Relaxed structures from a DFT study of SiMe3F adsorbed on hydroxylated monoclinic HfO2(-111), with 2.3 terminal OH and 2.3 bridging OH per nm²

They can include metastable forms and reference structures, such as a clean host or a free molecule. Learned potentials proposed many of the starting structures, and made any amorphous part.

A slab (C3FH21Hf36O78Si), relaxed in r2SCAN+rVV10 with the first 45 atoms held:
140
Lattice="11.8704 0 0 -4.9449 11.0328 0 0 0 32" pbc="T T F"
H 5.751 0.775 5.004
H 0.148 4.439 5
H 6.411 8.122 5.001
O 6.536 0.742 5.556
O 0.933 4.409 5.553
O 7.196 8.091 5.554
H 7.313 2.317 5.789
H 1.708 5.995 5.787
H -3.897 9.674 5.787
O 7.827 3.063 6.194
O 2.221 6.74 6.193
O -3.384 10.418 6.194
O 10.59 0.437 6.717
O 4.985 4.115 6.717
O -0.62 7.793 6.717
O 4.18 0.523 6.891
O -1.425 4.201 6.891
O 4.84 7.878 6.891
O 1.743 1.992 7.309
Hf 9.5 2.307 7.263
O 8.008 5.67 7.308
Hf 3.895 5.984 7.263
O 2.403 9.348 7.307
Hf -1.71 9.662 7.263
Hf 6.26 0.164 7.485
O 8.253 0.694 7.528
Hf 3.756 2.563 7.468
Hf 0.655 3.841 7.484
O 2.648 4.372 7.528
Hf -1.849 6.241 7.467
Hf 6.92 7.519 7.484
O -2.957 8.05 7.527
Hf 4.416 9.918 7.467
Hf 0.508 0.409 7.787
Hf 6.774 4.087 7.787
Hf 1.168 7.764 7.787
O 5.817 2.115 8.188
O 0.213 5.793 8.187
O 6.478 9.47 8.187
O -0.555 2.245 8.378
O 5.71 5.923 8.378
O 0.104 9.6 8.378
O 8.502 3.201 8.729
O 2.897 6.879 8.728
O -2.708 10.556 8.728
O 3.696 2.765 9.434
O -1.905 6.444 9.435
O 4.359 10.118 9.434
O 6.613 0.146 9.786
O 1.009 3.825 9.788
O 7.273 7.505 9.791
O 0.205 0.297 9.938
O 6.47 3.981 9.941
O 0.865 7.653 9.938
Hf 5.491 1.978 10.294
Hf -0.113 5.655 10.295
Hf 6.152 9.331 10.296
Hf -0.267 2.275 10.546
Hf 0.39 9.631 10.542
O 4.223 0.412 10.615
O -1.377 4.09 10.62
Hf 5.995 5.958 10.571
O 4.885 7.768 10.617
O 9.627 1.681 10.674
Hf 8.511 3.498 10.749
O 4.021 5.356 10.683
O -1.588 9.036 10.675
Hf 2.912 7.169 10.754
Hf -2.701 10.847 10.752
Hf 8.363 0.122 10.98
Hf 2.755 3.793 10.986
Hf -2.851 7.473 10.987
O 1.769 1.788 11.355
O 8.038 5.475 11.351
O 2.43 9.145 11.353
O 7.236 1.957 11.496
O 1.634 5.63 11.506
O -3.98 9.305 11.515
O 4.546 3.001 11.841
O -1.051 6.683 11.846
O 5.215 10.358 11.85
O -0.281 2.526 12.579
O 5.986 6.224 12.605
O 0.373 9.887 12.572
O 8.811 3.518 12.915
O 3.213 7.199 12.942
O -2.409 10.873 12.924
O 2.414 3.646 13.08
O -3.171 7.341 13.085
O 3.081 11.031 13.065
Hf 1.472 1.677 13.512
Hf 7.735 5.356 13.501
Hf 2.127 9.035 13.491
O 5.598 1.381 13.738
O 0.001 5.067 13.745
Hf 7.59 1.929 13.794
Hf 4.494 3.204 13.803
Hf 1.997 5.599 13.799
Hf -1.104 6.885 13.808
O 6.25 8.748 13.814
Hf -3.621 9.277 13.813
Hf 5.152 10.58 13.81
O 0.246 0.093 14.014
Hf -1.257 3.47 14.034
O 6.51 3.763 13.99
O 0.908 7.449 14.007
Hf -0.602 10.82 14.034
Hf 4.996 7.146 14.123
O 9.659 1.574 14.418
O 4.063 5.203 14.375
O -1.544 8.922 14.418
O 3.895 9.066 14.534
O 3.263 1.656 14.577
O -2.329 5.336 14.566
O 0.421 2.715 15.105
O 6.759 6.358 15.083
O 1.082 10.072 15.101
H 0.939 3.461 15.502
H 7.259 7.094 15.51
H 1.596 10.835 15.479
O 7.302 1.341 15.733
O 1.729 5.044 15.744
O -3.866 8.705 15.766
H 2.553 4.983 16.235
H -3.035 8.662 16.248
H 8.101 1.34 16.266
F 4.527 7.237 16.344
H 4.486 10.542 16.634
H 6.082 9.708 16.667
H 2.002 8.842 16.971
C 5.148 9.893 17.212
Si 4.313 8.288 17.623
C 2.484 8.385 17.839
H 2.056 7.389 17.977
H 5.417 10.426 18.127
H 2.231 8.985 18.717
H 6.25 7.298 18.764
C 5.189 7.411 19
H 4.771 6.417 19.168
H 5.111 7.972 19.934

A slab (C3FH21Hf36O78Si), relaxed in r2SCAN+rVV10 with the first 45 atoms held:
140
Lattice="11.8704 0 0 -4.9449 11.0328 0 0 0 32" pbc="T T F"
H 5.751 0.775 5.004
H 0.148 4.439 5
H 6.411 8.122 5.001
O 6.536 0.742 5.556
O 0.933 4.409 5.553
O 7.196 8.091 5.554
H 7.313 2.317 5.789
H 1.708 5.995 5.787
H -3.897 9.674 5.787
O 7.827 3.063 6.194
O 2.221 6.74 6.193
O -3.384 10.418 6.194
O 10.59 0.437 6.717
O 4.985 4.115 6.717
O -0.62 7.793 6.717
O 4.18 0.523 6.891
O -1.425 4.201 6.891
O 4.84 7.878 6.891
O 1.743 1.992 7.309
Hf 9.5 2.307 7.263
O 8.008 5.67 7.308
Hf 3.895 5.984 7.263
O 2.403 9.348 7.307
Hf -1.71 9.662 7.263
Hf 6.26 0.164 7.485
O 8.253 0.694 7.528
Hf 3.756 2.563 7.468
Hf 0.655 3.841 7.484
O 2.648 4.372 7.528
Hf -1.849 6.241 7.467
Hf 6.92 7.519 7.484
O -2.957 8.05 7.527
Hf 4.416 9.918 7.467
Hf 0.508 0.409 7.787
Hf 6.774 4.087 7.787
Hf 1.168 7.764 7.787
O 5.817 2.115 8.188
O 0.213 5.793 8.187
O 6.478 9.47 8.187
O -0.555 2.245 8.378
O 5.71 5.923 8.378
O 0.104 9.6 8.378
O 8.502 3.201 8.729
O 2.897 6.879 8.728
O -2.708 10.556 8.728
O 3.7 2.765 9.435
O -1.907 6.44 9.434
O 4.357 10.119 9.433
O 6.613 0.149 9.789
O 1.007 3.827 9.792
O 7.273 7.501 9.786
O 0.204 0.302 9.941
O 6.472 3.976 9.939
O 0.864 7.652 9.937
Hf 5.492 1.978 10.296
Hf -0.113 5.653 10.295
Hf 6.152 9.331 10.292
Hf 5.997 5.953 10.546
Hf 0.392 9.63 10.545
O 4.227 0.413 10.621
Hf -0.271 2.28 10.573
O -1.381 4.09 10.617
O 4.885 7.766 10.617
O 9.625 1.68 10.685
O 4.019 5.358 10.676
O -1.585 9.036 10.673
Hf -2.7 10.851 10.748
Hf 8.518 3.496 10.755
Hf 2.906 7.17 10.751
Hf 8.36 0.114 10.983
Hf 2.755 3.796 10.985
Hf -2.849 7.476 10.981
O 1.772 1.796 11.352
O 8.036 5.469 11.358
O 2.427 9.143 11.352
O 7.241 1.955 11.508
O 1.628 5.629 11.511
O -3.975 9.311 11.497
O 4.554 3.007 11.845
O -1.051 6.683 11.845
O 5.207 10.354 11.839
O -0.281 2.545 12.607
O 5.983 6.209 12.577
O 0.376 9.876 12.578
O 8.82 3.533 12.945
O 3.197 7.198 12.923
O -2.405 10.874 12.917
O 2.433 3.66 13.082
O -3.183 7.351 13.07
O 3.067 10.995 13.074
Hf 1.469 1.68 13.499
Hf 7.737 5.362 13.509
Hf 2.13 9.031 13.51
O 5.602 1.388 13.738
O 6.259 8.738 13.741
Hf 7.599 1.922 13.784
Hf 4.5 3.207 13.807
O -0.013 5.065 13.783
Hf 1.984 5.6 13.805
Hf -1.112 6.9 13.805
Hf -3.621 9.283 13.802
Hf 5.15 10.556 13.8
O 0.243 0.09 14.009
O 6.512 3.768 14.001
Hf 5.006 7.141 14.037
O 0.906 7.445 14.014
Hf -0.599 10.823 14.032
Hf -1.272 3.481 14.121
O 9.661 1.521 14.347
O 4.059 5.244 14.413
O -1.55 8.926 14.416
O 3.273 1.659 14.569
O -2.352 5.392 14.552
O 3.921 9.013 14.579
O 0.495 2.692 15.094
O 6.682 6.39 15.105
O 1.077 10.068 15.101
H 1 3.459 15.477
H 7.198 7.141 15.5
H 1.595 10.82 15.49
O 7.321 1.345 15.729
O 1.724 5.005 15.747
O 7.966 8.708 15.74
H 8.147 1.26 16.211
H 2.545 4.963 16.245
F 10.079 3.398 16.336
H -3.095 8.651 16.255
H 11.428 0.648 16.463
H 9.783 0.23 17.011
C 10.708 0.748 17.278
Si 10.468 2.535 17.711
H 1.018 2.97 17.823
H 11.117 0.23 18.151
H 8.067 2.5 18.271
H 0.099 4.395 18.305
C 0.14 3.306 18.375
C 8.981 2.824 18.776
H 8.871 3.883 19.017
H 0.272 3.037 19.427
H 9.06 2.271 19.715

A slab (C3FH21Hf36O78Si), relaxed in r2SCAN+rVV10 with the first 45 atoms held:
140
Lattice="11.8704 0 0 -4.9449 11.0328 0 0 0 32" pbc="T T F"
H 5.751 0.775 5.004
H 0.148 4.439 5
H 6.411 8.122 5.001
O 6.536 0.742 5.556
O 0.933 4.409 5.553
O 7.196 8.091 5.554
H 7.313 2.317 5.789
H 1.708 5.995 5.787
H -3.897 9.674 5.787
O 7.827 3.063 6.194
O 2.221 6.74 6.193
O -3.384 10.418 6.194
O 10.59 0.437 6.717
O 4.985 4.115 6.717
O -0.62 7.793 6.717
O 4.18 0.523 6.891
O -1.425 4.201 6.891
O 4.84 7.878 6.891
O 1.743 1.992 7.309
Hf 9.5 2.307 7.263
O 8.008 5.67 7.308
Hf 3.895 5.984 7.263
O 2.403 9.348 7.307
Hf -1.71 9.662 7.263
Hf 6.26 0.164 7.485
O 8.253 0.694 7.528
Hf 3.756 2.563 7.468
Hf 0.655 3.841 7.484
O 2.648 4.372 7.528
Hf -1.849 6.241 7.467
Hf 6.92 7.519 7.484
O -2.957 8.05 7.527
Hf 4.416 9.918 7.467
Hf 0.508 0.409 7.787
Hf 6.774 4.087 7.787
Hf 1.168 7.764 7.787
O 5.817 2.115 8.188
O 0.213 5.793 8.187
O 6.478 9.47 8.187
O -0.555 2.245 8.378
O 5.71 5.923 8.378
O 0.104 9.6 8.378
O 8.502 3.201 8.729
O 2.897 6.879 8.728
O -2.708 10.556 8.728
O 3.699 2.773 9.441
O -1.903 6.443 9.434
O 4.358 10.122 9.433
O 6.61 0.153 9.79
O 1.015 3.826 9.795
O 7.273 7.502 9.783
O 0.206 0.3 9.938
O 6.471 3.977 9.941
O 0.866 7.652 9.94
Hf 5.48 1.986 10.313
Hf -0.109 5.652 10.297
Hf 6.15 9.331 10.293
Hf -0.265 2.28 10.545
Hf 5.998 5.954 10.544
Hf 0.392 9.634 10.544
O 4.221 0.412 10.618
O -1.379 4.092 10.611
O 4.883 7.769 10.613
O 9.626 1.682 10.675
O 4.022 5.36 10.686
O -1.585 9.034 10.674
Hf 8.513 3.495 10.75
Hf 2.905 7.173 10.751
Hf -2.701 10.848 10.751
Hf 8.359 0.12 10.981
Hf 2.77 3.789 11.011
Hf -2.848 7.473 10.981
O 1.769 1.792 11.362
O 8.038 5.472 11.352
O 2.428 9.153 11.35
O 7.237 1.952 11.511
O 1.634 5.625 11.516
O -3.979 9.3 11.499
O -1.054 6.681 11.849
O 5.209 10.362 11.844
O 4.547 2.993 11.88
O -0.284 2.541 12.575
O 5.996 6.23 12.57
O 0.381 9.893 12.575
O 8.814 3.528 12.916
O 3.19 7.221 12.916
O -2.416 10.858 12.908
O 2.427 3.655 13.115
O -3.177 7.339 13.081
O 3.082 11.016 13.08
Hf 1.464 1.672 13.508
Hf 7.738 5.361 13.501
Hf 2.127 9.043 13.508
O 6.254 8.755 13.741
O 5.595 1.393 13.776
Hf 7.583 1.933 13.788
O -0.012 5.073 13.756
Hf 1.984 5.613 13.803
Hf -1.113 6.89 13.811
Hf -3.623 9.281 13.797
Hf 5.152 10.569 13.805
Hf 4.483 3.209 13.891
O 0.237 0.093 14.008
Hf -1.259 3.469 14.038
O 6.519 3.78 13.973
Hf 5 7.154 14.022
O 0.899 7.455 14.008
Hf -0.608 10.819 14.035
O 9.659 1.57 14.409
O 4.053 5.283 14.392
O -1.55 8.922 14.416
O 3.235 1.612 14.557
O -2.348 5.345 14.579
O 3.92 9.028 14.576
O 0.415 2.71 15.103
O 6.677 6.4 15.1
O 1.073 10.068 15.104
H 0.936 3.461 15.493
H 7.196 7.163 15.479
H 1.595 10.822 15.486
O 7.341 1.322 15.737
O 1.715 5.008 15.734
O 7.963 8.683 15.73
F 4.839 3.163 16.146
H 8.189 1.212 16.178
H 2.525 4.957 16.25
H -3.104 8.63 16.254
H 7.095 4.979 16.947
H 7.783 3.371 17.237
C 7.076 4.112 17.61
Si 5.371 3.416 17.692
H 4.196 5.58 17.797
H 5.89 1.047 17.97
H 3.133 4.267 18.346
C 4.157 4.648 18.367
H 4.22 1.381 18.463
C 5.245 1.755 18.495
H 7.402 4.433 18.604
H 4.392 4.895 19.405
H 5.556 1.794 19.541

A slab (C3FH21Hf36O78Si), relaxed in r2SCAN+rVV10 with the first 45 atoms held:
140
Lattice="11.8704 0 0 -4.9449 11.0328 0 0 0 32" pbc="T T F"
H 5.751 0.775 5.004
H 0.148 4.439 5
H 6.411 8.122 5.001
O 6.536 0.742 5.556
O 0.933 4.409 5.553
O 7.196 8.091 5.554
H 7.313 2.317 5.789
H 1.708 5.995 5.787
H -3.897 9.674 5.787
O 7.827 3.063 6.194
O 2.221 6.74 6.193
O -3.384 10.418 6.194
O 10.59 0.437 6.717
O 4.985 4.115 6.717
O -0.62 7.793 6.717
O 4.18 0.523 6.891
O -1.425 4.201 6.891
O 4.84 7.878 6.891
O 1.743 1.992 7.309
Hf 9.5 2.307 7.263
O 8.008 5.67 7.308
Hf 3.895 5.984 7.263
O 2.403 9.348 7.307
Hf -1.71 9.662 7.263
Hf 6.26 0.164 7.485
O 8.253 0.694 7.528
Hf 3.756 2.563 7.468
Hf 0.655 3.841 7.484
O 2.648 4.372 7.528
Hf -1.849 6.241 7.467
Hf 6.92 7.519 7.484
O -2.957 8.05 7.527
Hf 4.416 9.918 7.467
Hf 0.508 0.409 7.787
Hf 6.774 4.087 7.787
Hf 1.168 7.764 7.787
O 5.817 2.115 8.188
O 0.213 5.793 8.187
O 6.478 9.47 8.187
O -0.555 2.245 8.378
O 5.71 5.923 8.378
O 0.104 9.6 8.378
O 8.502 3.201 8.729
O 2.897 6.879 8.728
O -2.708 10.556 8.728
O 3.698 2.766 9.435
O -1.905 6.447 9.437
O 4.359 10.121 9.434
O 6.613 0.146 9.785
O 1.007 3.829 9.789
O 7.276 7.503 9.79
O 0.205 0.3 9.939
O 6.47 3.977 9.938
O 0.866 7.654 9.94
Hf 5.491 1.976 10.296
Hf -0.117 5.657 10.302
Hf 6.152 9.332 10.296
Hf 5.997 5.955 10.544
Hf 0.393 9.631 10.547
O 4.225 0.413 10.618
Hf -0.269 2.279 10.551
O -1.382 4.091 10.615
O 4.884 7.768 10.615
O 9.626 1.679 10.678
O 4.019 5.359 10.675
O -1.583 9.037 10.68
Hf 8.512 3.491 10.752
Hf 2.906 7.172 10.752
Hf -2.699 10.852 10.75
Hf 8.361 0.116 10.985
Hf 2.755 3.797 10.985
Hf -2.844 7.473 10.994
O 1.768 1.797 11.353
O 8.036 5.469 11.356
O 2.431 9.148 11.356
O 7.235 1.947 11.501
O 1.629 5.628 11.512
O -3.972 9.308 11.504
O 4.552 3.008 11.847
O 5.21 10.36 11.845
O -1.053 6.678 11.863
O -0.28 2.549 12.584
O 5.981 6.212 12.574
O 0.386 9.892 12.577
O 8.803 3.51 12.921
O 3.201 7.201 12.922
O -2.407 10.886 12.917
O 2.427 3.66 13.083
O -3.183 7.34 13.089
O 3.085 11.01 13.084
Hf 1.472 1.682 13.506
Hf 7.731 5.354 13.498
Hf 2.132 9.035 13.513
O 5.599 1.393 13.74
O 6.256 8.743 13.735
Hf 7.592 1.921 13.804
Hf 4.497 3.211 13.81
O -0.009 5.069 13.786
Hf 1.988 5.603 13.804
Hf -1.111 6.89 13.837
Hf -3.618 9.287 13.798
Hf 5.155 10.562 13.809
O 0.241 0.096 13.993
O 6.509 3.771 14.01
Hf 5.007 7.145 14.037
O 0.908 7.449 14.003
Hf -0.599 10.825 14.033
Hf -1.266 3.459 14.06
O 9.669 1.554 14.402
O 4.061 5.246 14.407
O -1.553 8.939 14.394
O -2.36 5.332 14.54
O 3.267 1.664 14.57
O 3.924 9.016 14.576
O 0.444 2.701 15.095
O 6.69 6.392 15.102
O 1.077 10.069 15.101
H 0.964 3.449 15.492
H 7.2 7.153 15.486
H 1.593 10.815 15.506
O 7.313 1.349 15.735
O 1.722 5.002 15.739
O 7.946 8.715 15.733
H 8.106 1.316 16.277
H 2.516 4.964 16.278
H -1.699 7.18 16.319
H -3.171 8.743 16.327
H -0.164 6.206 16.389
H 9.01 3.794 16.519
H -1.124 3.41 16.825
C -0.966 6.686 16.964
C 9.809 3.77 17.265
H -0.499 7.472 17.563
H 7.697 6.224 17.731
H 9.524 3.033 18.021
Si -1.862 5.454 18.043
C 8.367 6.118 18.589
H 8.466 7.097 19.063
F -0.94 5.236 19.342
H 7.888 5.447 19.305

A slab (C3FH21Hf36O78Si), relaxed in r2SCAN+rVV10 with the first 45 atoms held:
140
Lattice="11.8704 0 0 -4.9449 11.0328 0 0 0 32" pbc="T T F"
H 5.751 0.775 5.004
H 0.148 4.439 5
H 6.411 8.122 5.001
O 6.536 0.742 5.556
O 0.933 4.409 5.553
O 7.196 8.091 5.554
H 7.313 2.317 5.789
H 1.708 5.995 5.787
H -3.897 9.674 5.787
O 7.827 3.063 6.194
O 2.221 6.74 6.193
O -3.384 10.418 6.194
O 10.59 0.437 6.717
O 4.985 4.115 6.717
O -0.62 7.793 6.717
O 4.18 0.523 6.891
O -1.425 4.201 6.891
O 4.84 7.878 6.891
O 1.743 1.992 7.309
Hf 9.5 2.307 7.263
O 8.008 5.67 7.308
Hf 3.895 5.984 7.263
O 2.403 9.348 7.307
Hf -1.71 9.662 7.263
Hf 6.26 0.164 7.485
O 8.253 0.694 7.528
Hf 3.756 2.563 7.468
Hf 0.655 3.841 7.484
O 2.648 4.372 7.528
Hf -1.849 6.241 7.467
Hf 6.92 7.519 7.484
O -2.957 8.05 7.527
Hf 4.416 9.918 7.467
Hf 0.508 0.409 7.787
Hf 6.774 4.087 7.787
Hf 1.168 7.764 7.787
O 5.817 2.115 8.188
O 0.213 5.793 8.187
O 6.478 9.47 8.187
O -0.555 2.245 8.378
O 5.71 5.923 8.378
O 0.104 9.6 8.378
O 8.502 3.201 8.729
O 2.897 6.879 8.728
O -2.708 10.556 8.728
O 3.707 2.765 9.434
O -1.906 6.45 9.431
O 4.355 10.134 9.443
O 6.626 0.147 9.81
O 1.011 3.823 9.776
O 7.271 7.524 9.802
O 0.211 0.299 9.946
O 6.472 3.973 9.945
O 0.862 7.657 9.938
Hf 5.51 1.974 10.299
Hf -0.111 5.649 10.287
Hf 6.11 9.357 10.333
Hf -0.266 2.278 10.545
Hf 5.996 5.964 10.541
Hf 0.399 9.639 10.545
O 4.226 0.418 10.603
O -1.385 4.093 10.596
O 4.872 7.76 10.597
O 9.635 1.68 10.703
O 4.024 5.355 10.68
O -1.596 9.042 10.678
Hf -2.688 10.866 10.739
Hf 8.513 3.491 10.751
Hf 2.899 7.168 10.752
Hf 2.76 3.795 10.977
Hf -2.85 7.468 10.972
Hf 8.405 0.093 11.054
O 8.032 5.484 11.338
O 1.778 1.802 11.35
O 2.417 9.143 11.372
O 7.249 1.942 11.532
O 1.62 5.617 11.492
O -3.979 9.318 11.548
O -1.064 6.678 11.839
O 4.553 2.998 11.85
O 5.193 10.295 11.907
O -0.251 2.593 12.562
O 6.003 6.261 12.576
O 0.349 9.889 12.579
O 8.795 3.582 12.901
O 3.187 7.157 12.893
O -2.385 10.895 12.903
O 2.438 3.674 13.083
O -3.184 7.352 13.091
O 3.079 10.997 13.158
Hf 1.468 1.706 13.503
Hf 7.739 5.366 13.489
Hf 2.124 9.025 13.511
O -0.009 5.094 13.738
Hf -3.661 9.335 13.677
O 5.59 1.405 13.763
Hf 7.598 1.946 13.802
Hf 4.493 3.221 13.811
Hf 1.982 5.607 13.802
Hf -1.105 6.884 13.796
O 0.257 0.117 13.943
O 6.295 8.752 13.933
Hf -1.267 3.489 14.02
O 6.504 3.785 13.992
Hf 4.981 7.139 14.05
O 0.889 7.455 14.009
Hf -0.586 10.85 14.038
Hf 5.118 10.587 14.073
O 9.651 1.663 14.324
O 4.065 5.253 14.425
O -1.595 8.931 14.454
O 3.255 1.674 14.579
O -2.346 5.367 14.578
O 3.868 8.891 14.55
O 0.411 2.728 15.087
O 6.67 6.33 15.127
O 1.06 10.072 15.103
H 0.926 3.47 15.502
H 1.596 10.821 15.49
H 7.191 7.005 15.584
O 7.36 1.295 15.716
O 1.7 5.023 15.731
H -2.592 8.799 15.755
O -3.576 8.892 15.912
F 5.258 10.655 16.026
H 8.171 1.147 16.214
H 2.487 4.99 16.281
H 0.219 0.583 16.928
H 1.951 0.585 17.301
H 5.539 8.836 17.286
Si -3.943 9.357 17.522
C 0.98 0.173 17.592
H 6.442 7.426 17.917
C 6.337 8.513 17.957
H -1.56 9.089 18.17
H -2.451 7.583 18.419
C -2.514 8.671 18.503
H 0.77 0.52 18.608
H 6.036 8.776 18.974
H -2.618 8.913 19.563

A slab (C3FH21Hf36O78Si), relaxed in r2SCAN+rVV10 with the first 45 atoms held:
140
Lattice="11.8704 0 0 -4.9449 11.0328 0 0 0 32" pbc="T T F"
H 5.751 0.775 5.004
H 0.148 4.439 5
H 6.411 8.122 5.001
O 6.536 0.742 5.556
O 0.933 4.409 5.553
O 7.196 8.091 5.554
H 7.313 2.317 5.789
H 1.708 5.995 5.787
H -3.897 9.674 5.787
O 7.827 3.063 6.194
O 2.221 6.74 6.193
O -3.384 10.418 6.194
O 10.59 0.437 6.717
O 4.985 4.115 6.717
O -0.62 7.793 6.717
O 4.18 0.523 6.891
O -1.425 4.201 6.891
O 4.84 7.878 6.891
O 1.743 1.992 7.309
Hf 9.5 2.307 7.263
O 8.008 5.67 7.308
Hf 3.895 5.984 7.263
O 2.403 9.348 7.307
Hf -1.71 9.662 7.263
Hf 6.26 0.164 7.485
O 8.253 0.694 7.528
Hf 3.756 2.563 7.468
Hf 0.655 3.841 7.484
O 2.648 4.372 7.528
Hf -1.849 6.241 7.467
Hf 6.92 7.519 7.484
O -2.957 8.05 7.527
Hf 4.416 9.918 7.467
Hf 0.508 0.409 7.787
Hf 6.774 4.087 7.787
Hf 1.168 7.764 7.787
O 5.817 2.115 8.188
O 0.213 5.793 8.187
O 6.478 9.47 8.187
O -0.555 2.245 8.378
O 5.71 5.923 8.378
O 0.104 9.6 8.378
O 8.502 3.201 8.729
O 2.897 6.879 8.728
O -2.708 10.556 8.728
O 3.701 2.767 9.43
O -1.91 6.448 9.431
O 4.372 10.134 9.439
O 6.615 0.145 9.802
O 1.009 3.829 9.776
O 7.279 7.52 9.796
O 0.208 0.292 9.948
O 6.467 3.975 9.934
O 0.859 7.661 9.945
Hf 5.496 1.976 10.294
Hf -0.112 5.653 10.287
Hf 6.147 9.337 10.295
Hf -0.265 2.279 10.541
Hf 5.995 5.959 10.54
O 4.223 0.413 10.603
O -1.386 4.086 10.589
O 4.883 7.768 10.587
Hf 0.385 9.638 10.602
O 9.637 1.664 10.703
Hf 8.513 3.482 10.748
O 4.028 5.365 10.684
Hf 2.9 7.181 10.75
O -1.6 9.036 10.694
Hf -2.682 10.864 10.753
Hf 8.359 0.107 11.001
Hf 2.758 3.809 10.969
Hf -2.849 7.462 10.984
O 1.778 1.805 11.338
O 8.025 5.458 11.338
O 2.437 9.155 11.349
O 7.236 1.948 11.507
O 1.624 5.64 11.487
O -3.975 9.318 11.556
O 4.551 3 11.836
O -1.077 6.656 11.838
O 5.204 10.278 11.886
O -0.258 2.593 12.557
O 6.009 6.286 12.576
O 0.37 9.884 12.624
O 8.812 3.527 12.913
O 3.208 7.191 12.907
O -2.363 10.923 12.945
O 2.434 3.706 13.049
O -3.236 7.313 13.079
O 3.097 11.024 13.092
Hf 1.488 1.718 13.483
Hf 7.753 5.344 13.482
Hf 2.106 9.042 13.498
Hf -3.578 9.321 13.705
O 5.591 1.41 13.818
Hf 7.585 1.924 13.814
Hf 4.498 3.24 13.795
O 0.001 5.06 13.755
Hf 1.983 5.614 13.806
Hf -1.115 6.877 13.795
Hf 5.163 10.577 13.844
O 0.242 0.127 13.863
Hf -1.253 3.471 14.028
O 6.512 3.781 13.959
Hf 4.997 7.147 14.043
O 0.899 7.438 14.003
O 6.347 8.764 14.054
Hf -0.617 10.871 14.227
O -1.602 8.835 14.271
O 9.685 1.574 14.38
O 4.072 5.28 14.428
O 3.245 1.779 14.534
O 3.931 8.991 14.539
O -2.352 5.338 14.578
O 0.407 2.691 15.107
O 6.663 6.28 15.13
O 1.187 10.055 15.083
H 0.933 3.438 15.503
H 1.673 10.771 15.553
O 1.72 4.98 15.726
H 7.203 6.87 15.666
O 7.381 1.392 15.762
O -3.52 9.526 15.946
H -2.576 9.848 16.1
F -1.295 10.694 16.114
H 10.987 0.561 16.232
H 8.202 1.355 16.259
H 2.523 4.925 16.251
H 5.12 10.028 16.343
C 5.831 10.705 16.835
Si 7.402 9.831 17.317
H 6.297 7.601 17.508
H 10.261 0.02 17.736
H 1.746 0.813 17.915
C 7 8.191 18.101
H 7.898 7.59 18.261
C -3.438 10.906 18.419
H -2.491 10.428 18.678
H 6.532 8.348 19.076
H 0.975 0.105 19.344
